Relaxed point defects in AsPB2 (I-42d)

Each is one defect in a periodic cell, named by the atoms that it adds and removes. Nearby atoms may have rearranged, and its site needn't be the most stable one. Unless it was free, the lattice is the bulk crystal's, which may come from another functional.

B in place of one As atom (As39B81P40, charge -2), relaxed in r2SCAN:
160
Lattice="9.3191 4.6596 -9.3048 4.6596 -9.3191 -9.3048 -4.6596 9.3191 -9.3048" pbc="T T T"
B 8.155 5.741 -24.439
As 6.991 2.333 -23.272
As 6.992 6.988 -23.267
B 5.737 1.168 -22.102
B 10.4 1.161 -22.099
B 8.246 3.496 -22.104
B 5.737 5.827 -22.102
As 6.989 -0.001 -20.935
P 4.656 2.326 -20.935
P 9.321 2.328 -20.938
As 6.987 4.656 -20.936
P 4.659 6.988 -20.935
As 6.982 9.327 -20.932
B 10.511 -1.277 -19.765
B 8.16 1.25 -19.773
B 3.484 1.254 -19.779
B 5.823 3.402 -19.774
B 3.494 5.91 -19.773
B 8.151 5.913 -19.774
B 5.819 8.068 -19.77
P 11.696 -2.37 -18.613
As 4.648 -0.002 -18.609
As 9.331 -0.01 -18.612
P 2.289 2.282 -18.605
P 6.99 2.326 -18.608
As 4.648 4.647 -18.606
P 6.984 6.988 -18.609
As 4.656 9.33 -18.608
B 1.119 1.026 -17.587
B 3.539 12.95 -17.585
B 3.382 3.467 -17.454
B 10.586 -3.49 -17.445
B 3.392 -1.17 -17.445
B 8.068 -1.165 -17.446
B 5.911 1.16 -17.448
B 10.576 1.164 -17.446
B 8.065 3.493 -17.445
B 1.253 5.821 -17.447
B 5.908 5.819 -17.446
B 3.405 8.158 -17.447
B 5.913 10.495 -17.44
P 11.693 -4.663 -16.327
As 4.653 -2.328 -16.284
As 9.324 -2.331 -16.284
P 2.284 0.003 -16.327
P 6.99 -0.001 -16.283
As 0.011 2.287 -16.329
As 4.651 2.323 -16.285
As 9.321 2.329 -16.281
P 2.326 4.648 -16.285
P 6.987 4.657 -16.28
As 4.656 6.988 -16.281
P 2.331 9.33 -16.285
P 6.984 9.322 -16.283
As 4.646 11.691 -16.328
B 10.507 -5.723 -15.143
B 3.495 -3.589 -15.116
B 8.157 -3.582 -15.122
B 1.164 -1.082 -15.134
B 5.822 -1.079 -15.121
B 10.483 -1.07 -15.116
B 3.471 1.064 -15.143
B 8.152 1.077 -15.117
B 1.152 3.565 -15.138
B 5.82 3.578 -15.12
B 3.494 5.729 -15.119
B 8.154 5.732 -15.114
B 5.826 8.241 -15.117
B 1.163 8.25 -15.119
B 3.506 10.413 -15.138
P 9.328 -4.661 -13.966
As 2.324 -2.327 -13.962
As 6.989 -2.33 -13.957
P -0.001 0 -13.969
P 4.649 0.001 -13.966
As 2.326 2.328 -13.966
As 6.99 2.334 -13.95
P -0.002 4.652 -13.965
As 2.328 6.99 -13.957
P 4.658 9.327 -13.964
P 4.657 -4.669 -13.947
P 9.319 0.01 -13.947
P 4.666 4.659 -13.948
P 9.318 4.659 -13.943
As 6.99 6.987 -13.947
P -0.009 9.32 -13.948
B 3.595 -5.848 -12.772
B 8.248 -5.824 -12.798
B 5.738 -3.497 -12.793
B 3.582 -1.167 -12.797
B 8.241 -1.163 -12.792
B 1.071 1.164 -12.799
B 5.729 1.164 -12.799
B 10.382 1.189 -12.772
B -1.082 3.498 -12.794
B 3.581 3.491 -12.796
B 8.237 3.495 -12.78
B 1.069 5.824 -12.795
B 5.752 5.813 -12.776
B -1.095 8.166 -12.776
B 3.589 8.155 -12.795
P 4.655 -7.033 -11.587
As 2.335 -4.667 -11.627
As 6.987 -4.665 -11.628
P 4.66 -2.329 -11.631
As 2.329 0.004 -11.632
As 6.99 0.005 -11.628
P -0.004 2.332 -11.632
P 4.661 2.334 -11.63
P 9.322 2.374 -11.586
As 2.327 4.661 -11.63
As 7.03 4.672 -11.583
P -0.012 6.992 -11.629
P 4.669 6.987 -11.629
As -2.373 9.308 -11.584
B 5.83 -5.927 -10.47
B 3.499 -3.408 -10.466
B 1.167 -1.253 -10.47
B 5.825 -1.251 -10.469
B 3.495 1.257 -10.469
B 8.148 1.267 -10.469
B 1.158 3.41 -10.468
B 5.834 3.406 -10.474
B -1.193 5.936 -10.46
B 3.497 5.913 -10.467
B 1.161 8.065 -10.467
B 8.291 5.78 -10.329
B -3.634 8.201 -10.328
As 4.661 -4.67 -9.304
P 2.333 -2.329 -9.305
P 6.989 -2.33 -9.304
As -0.001 0 -9.304
As 4.67 0.013 -9.302
P 2.327 2.333 -9.303
P 7.029 2.377 -9.299
As -0.014 4.671 -9.306
As 4.669 4.662 -9.304
P -2.379 7.03 -9.308
P 2.329 6.989 -9.304
B 3.406 -5.835 -8.136
B 3.409 -1.159 -8.142
B 1.253 1.166 -8.14
B 5.935 1.192 -8.149
B -1.258 3.496 -8.14
B 3.408 3.499 -8.144
B 1.251 5.824 -8.141
P 2.334 -4.662 -6.979
As 4.66 -2.328 -6.977
P 2.33 0.002 -6.976
As -0.005 2.33 -6.975
As 4.666 2.336 -6.979
P 2.328 4.66 -6.978
B 3.491 -3.581 -5.813
B 1.163 -1.073 -5.81
B 3.497 1.082 -5.815
B 1.166 3.582 -5.812
As 2.326 -2.327 -4.642
As 2.326 2.325 -4.645
B 1.08 1.164 -3.476
B 0 0 0
